Relaxed structures from a DFT study of the etch step *Hf + *OH + HBr(g) → *Hf-Br + H2O(g) (HBr turning OH into H2O) on aminated monoclinic HfO2(001), with 3.8 bridging NH2 and 3.8 bridging OH per nm²

They can include metastable forms and reference structures, such as a clean host or a free molecule. Learned potentials proposed many of the starting structures, and made any amorphous part.

A slab (BrH25Hf32N8O64), relaxed in r2SCAN+rVV10 with the first 40 atoms held:
130
Lattice="10.179 0 0 0 10.3684 0 0 0 27.5" pbc="T T F"
H 9.373 1.047 6
H 4.284 1.05 6.001
H 4.287 6.232 6
H 9.374 6.232 6.001
H 3.098 2.048 6.49
H 8.188 2.046 6.488
H 3.101 7.231 6.486
H 8.187 7.23 6.488
N 3.767 1.36 6.815
N 8.857 1.359 6.814
N 3.769 6.543 6.813
N 8.856 6.543 6.815
O 4.429 3.962 7.258
O 9.518 3.962 7.258
O 4.428 9.146 7.258
O 9.518 9.146 7.258
H 0.518 0.019 7.366
H 5.608 0.019 7.365
H 0.519 5.203 7.365
H 5.607 5.203 7.37
O 1.145 0.739 7.639
O 6.234 0.739 7.64
O 1.146 5.925 7.638
O 6.234 5.923 7.642
Hf 2.993 4.974 8.156
Hf 8.082 4.974 8.157
Hf 2.992 10.159 8.157
Hf 8.082 10.158 8.157
Hf 5.071 2.413 8.383
Hf 10.161 2.412 8.382
Hf 5.071 7.597 8.383
Hf 10.16 7.596 8.383
O 1.775 3.385 8.637
O 6.864 3.384 8.637
O 1.775 8.568 8.637
O 6.864 8.569 8.637
O 3.574 1.24 9.471
O 8.664 1.239 9.47
O 3.574 6.424 9.47
O 8.663 6.423 9.471
O 4.038 3.898 9.775
O 9.128 3.898 9.776
O 4.037 9.082 9.775
O 9.128 9.08 9.775
O 0.786 1.683 10.323
O 5.872 1.69 10.329
O 0.785 6.869 10.324
O 5.871 6.875 10.329
Hf 2.463 2.776 10.657
Hf 7.554 2.776 10.657
Hf 2.464 7.958 10.656
Hf 7.554 7.96 10.658
Hf 4.698 0.223 11.109
Hf 9.787 0.223 11.11
Hf 4.699 5.406 11.111
Hf 9.786 5.41 11.112
O 1.314 4.295 11.375
O 6.41 4.298 11.371
O 1.311 9.47 11.38
O 6.411 9.484 11.369
O 3.128 1.333 12.043
O 8.216 1.332 12.047
O 3.128 6.516 12.048
O 8.217 6.517 12.047
O 3.623 3.84 12.33
O 8.714 3.84 12.333
O 3.621 9.022 12.33
O 8.715 9.023 12.336
O 0.345 0.879 13.005
O 5.428 0.868 13.016
O 0.347 6.07 13.014
O 5.429 6.05 13.016
Hf 2.053 4.949 13.27
Hf 7.149 4.951 13.271
Hf 2.056 10.135 13.268
Hf 7.144 10.132 13.271
Hf 4.289 2.404 13.719
Hf 9.374 2.398 13.722
Hf 4.286 7.583 13.72
Hf 9.379 7.593 13.732
O 0.884 3.473 14.04
O 5.984 3.469 14.035
O 5.982 8.644 14.026
O 0.873 8.69 14.082
O 2.712 1.28 14.602
O 7.794 1.278 14.613
O 2.7 6.467 14.615
O 7.808 6.463 14.611
O 3.185 3.94 14.897
O 8.278 3.939 14.906
O 3.187 9.122 14.897
O 8.272 9.126 14.904
O 10.058 1.791 15.744
O 4.957 1.826 15.756
O 4.954 6.998 15.752
O 10.054 7.007 15.773
Hf 1.677 2.751 15.982
Hf 6.766 2.761 15.989
Hf 1.692 7.929 16.003
Hf 6.764 7.935 15.983
Hf 3.758 0.209 16.217
Hf 8.826 0.211 16.237
Hf 3.752 5.386 16.229
Hf 8.843 5.394 16.235
O 0.524 4.439 16.693
O 5.614 4.453 16.693
O 5.619 9.64 16.666
O 0.517 9.642 16.815
H 1.174 0.022 16.981
H 1.144 5.153 17
H 6.237 5.173 16.987
H 6.236 10.353 16.979
O 2.296 1.197 17.118
O 7.399 1.222 17.138
O 2.314 6.393 17.14
O 7.395 6.397 17.132
N 3.019 8.99 17.541
N 8.045 8.99 17.548
N 2.983 3.801 17.551
N 8.069 3.819 17.561
H 3.71 8.302 17.817
H 3.654 3.112 17.871
H 8.733 3.129 17.893
H 8.684 8.28 17.886
H 2.467 4.1 18.371
H 7.55 4.13 18.375
H 2.549 9.27 18.396
H 7.546 9.316 18.368
H 0.358 9.461 18.52
Br 0.35 9.44 19.992

A slab (BrH23Hf32N8O63), relaxed in r2SCAN+rVV10 with the first 40 atoms held:
127
Lattice="10.179 0 0 0 10.3684 0 0 0 27.5" pbc="T T F"
H 4.28 1.05 6
H 9.37 1.05 6
H 4.29 6.23 6
H 9.37 6.23 6
H 3.1 2.05 6.49
H 8.19 2.05 6.49
H 3.1 7.23 6.49
H 8.19 7.23 6.49
N 3.77 1.36 6.82
N 8.86 1.36 6.81
N 3.77 6.54 6.81
N 8.86 6.54 6.81
O 4.43 3.96 7.26
O 9.52 3.96 7.26
O 4.43 9.15 7.26
O 9.52 9.15 7.26
H 0.52 0.02 7.37
H 5.61 0.02 7.37
H 0.52 5.2 7.37
H 5.61 5.2 7.37
O 1.15 0.74 7.64
O 6.23 0.74 7.64
O 1.15 5.92 7.64
O 6.23 5.92 7.64
Hf 2.99 4.97 8.16
Hf 8.08 4.97 8.16
Hf 2.99 10.16 8.16
Hf 8.08 10.16 8.16
Hf 5.07 2.41 8.38
Hf 10.16 2.41 8.38
Hf 5.07 7.6 8.38
Hf 10.16 7.6 8.38
O 1.78 3.38 8.64
O 6.86 3.38 8.64
O 1.77 8.57 8.64
O 6.86 8.57 8.64
O 3.57 1.24 9.47
O 8.66 1.24 9.47
O 3.57 6.42 9.47
O 8.66 6.42 9.47
O 4.034 3.893 9.779
O 9.128 3.894 9.776
O 4.033 9.081 9.772
O 9.124 9.078 9.781
O 0.79 1.663 10.314
O 5.866 1.698 10.336
O 0.791 6.853 10.307
O 5.863 6.884 10.336
Hf 2.458 2.77 10.656
Hf 7.554 2.775 10.661
Hf 2.462 7.952 10.652
Hf 7.548 7.961 10.666
Hf 4.7 0.22 11.107
Hf 9.778 0.223 11.118
Hf 4.698 5.401 11.109
Hf 9.782 5.415 11.108
O 1.297 4.277 11.39
O 6.421 4.309 11.357
O 1.281 9.432 11.412
O 6.426 9.506 11.358
O 3.129 1.331 12.039
O 3.128 6.516 12.046
O 8.218 6.515 12.042
O 8.208 1.328 12.061
O 3.61 3.844 12.331
O 8.72 3.832 12.34
O 3.615 9.022 12.31
O 8.718 9.03 12.36
O 0.355 0.906 12.988
O 5.417 0.851 13.027
O 5.422 6.026 13.013
O 0.369 6.115 12.994
Hf 2.034 4.932 13.274
Hf 7.164 4.964 13.257
Hf 2.048 10.132 13.27
Hf 7.141 10.13 13.285
Hf 4.288 2.408 13.71
Hf 9.369 2.384 13.743
Hf 4.287 7.581 13.688
Hf 9.403 7.611 13.76
O 6.022 8.574 13.94
O 5.983 3.486 14.011
O 0.849 3.493 14.08
O 0.832 8.779 14.2
O 2.686 1.281 14.59
O 7.772 1.288 14.64
O 2.701 6.456 14.61
O 7.835 6.471 14.605
O 3.167 3.923 14.9
O 8.277 3.949 14.908
O 3.194 9.108 14.851
O 8.272 9.138 14.958
O 4.947 1.883 15.712
O 4.941 7 15.734
O 10.121 6.955 15.74
O 10.057 1.717 15.776
Hf 6.748 7.918 15.941
Hf 1.673 2.73 16.029
Hf 6.74 2.819 15.968
Hf 1.786 7.861 15.995
Hf 3.748 0.249 16.164
Hf 3.776 5.348 16.219
Hf 8.87 5.397 16.236
Hf 8.7 0.249 16.323
O 5.64 9.729 16.382
O 5.644 4.498 16.693
H 6.197 0.06 16.802
O 0.519 4.407 16.751
H 1.15 5.113 17.043
H 6.276 5.222 16.979
O 7.418 6.4 17.118
O 2.459 1.304 17.155
O 7.307 1.289 17.168
O 2.348 6.351 17.151
N 3.229 8.927 17.454
N 3.017 3.837 17.583
N 8.076 3.834 17.561
H 4.005 8.283 17.557
N 7.719 9.01 17.606
Br 0.44 9.517 17.796
H 3.624 3.096 17.908
H 8.736 3.141 17.892
H 8.321 8.373 18.108
H 7.094 9.412 18.295
H 7.553 4.142 18.373
H 2.513 4.18 18.392
H 2.852 9.086 18.378

A slab (BrH23Hf32N8O63), relaxed in r2SCAN+rVV10 with the first 40 atoms held:
127
Lattice="10.179 0 0 0 10.3684 0 0 0 27.5" pbc="T T F"
H 9.373 1.047 6
H 4.284 1.05 6.001
H 4.287 6.232 6
H 9.374 6.232 6.001
H 3.098 2.048 6.49
H 8.188 2.046 6.488
H 3.101 7.231 6.486
H 8.187 7.23 6.488
N 3.767 1.36 6.815
N 8.857 1.359 6.814
N 3.769 6.543 6.813
N 8.856 6.543 6.815
O 4.429 3.962 7.258
O 9.518 3.962 7.258
O 4.428 9.146 7.258
O 9.518 9.146 7.258
H 0.518 0.019 7.366
H 5.608 0.019 7.365
H 0.519 5.203 7.365
H 5.607 5.203 7.37
O 1.145 0.739 7.639
O 6.234 0.739 7.64
O 1.146 5.925 7.638
O 6.234 5.923 7.642
Hf 2.993 4.974 8.156
Hf 8.082 4.974 8.157
Hf 2.992 10.159 8.157
Hf 8.082 10.158 8.157
Hf 5.071 2.413 8.383
Hf 10.161 2.412 8.382
Hf 5.071 7.597 8.383
Hf 10.16 7.596 8.383
O 1.775 3.385 8.637
O 6.864 3.384 8.637
O 1.775 8.568 8.637
O 6.864 8.569 8.637
O 3.574 1.24 9.471
O 8.664 1.239 9.47
O 3.574 6.424 9.47
O 8.663 6.423 9.471
O 4.034 3.894 9.777
O 9.129 3.901 9.778
O 4.039 9.08 9.772
O 9.122 9.077 9.784
O 0.795 1.668 10.308
O 5.881 1.683 10.317
O 0.792 6.855 10.314
O 5.874 6.868 10.317
Hf 2.461 2.772 10.655
Hf 7.556 2.777 10.659
Hf 2.467 7.952 10.654
Hf 7.542 7.966 10.662
Hf 4.71 0.221 11.11
Hf 9.785 0.228 11.11
Hf 4.697 5.406 11.107
Hf 9.778 5.422 11.118
O 1.293 4.283 11.386
O 6.406 4.289 11.372
O 1.287 9.435 11.4
O 6.409 9.474 11.396
O 3.127 1.326 12.044
O 3.134 6.517 12.04
O 8.217 1.333 12.058
O 8.215 6.531 12.053
O 3.606 3.842 12.336
O 8.716 3.845 12.336
O 3.624 9.027 12.319
O 8.706 9.044 12.367
O 0.37 0.91 12.963
O 5.445 0.889 12.993
O 0.356 6.127 13.025
O 5.461 6.077 12.977
Hf 2.033 4.924 13.263
Hf 7.154 4.952 13.264
Hf 2.049 10.123 13.263
Hf 7.16 10.166 13.315
Hf 4.262 2.374 13.72
Hf 9.387 2.381 13.737
Hf 4.323 7.586 13.703
Hf 9.334 7.627 13.754
O 5.928 3.516 14.039
O 0.857 3.507 14.074
O 5.985 8.687 14.065
O 0.804 8.77 14.168
O 2.673 1.236 14.607
O 7.78 1.335 14.645
O 2.737 6.417 14.584
O 7.799 6.484 14.617
O 3.166 3.895 14.935
O 8.254 3.954 14.893
O 3.195 9.059 14.863
O 8.268 9.188 14.991
O 4.956 1.747 15.652
O 10.094 1.712 15.686
O 4.982 6.955 15.697
O 10.039 7.02 15.804
Hf 6.695 2.78 15.945
Hf 1.724 7.773 15.858
Hf 6.746 7.951 16.009
Hf 1.665 2.765 16.053
Hf 3.691 0.186 16.208
Hf 3.794 5.346 16.236
Hf 8.811 5.377 16.243
Hf 8.717 0.349 16.438
O 5.619 4.443 16.733
O 0.498 4.462 16.718
O 5.458 9.534 16.815
H 6.251 5.167 17.022
O 7.156 1.199 17.126
H 1.117 5.14 17.069
O 2.41 6.427 17.141
O 7.367 6.378 17.135
H 6.065 10.256 17.124
O 2.552 1.405 17.157
N 2.289 9.169 17.408
N 8.065 3.765 17.525
N 2.967 3.908 17.634
N 8.053 8.95 17.561
H 8.754 8.253 17.789
H 8.756 3.094 17.855
H 1.682 9.842 17.878
H 3.531 3.152 18
H 2.647 8.551 18.132
H 7.535 4.027 18.35
H 2.459 4.295 18.421
H 7.667 9.226 18.459
Br 9.993 0.869 18.73
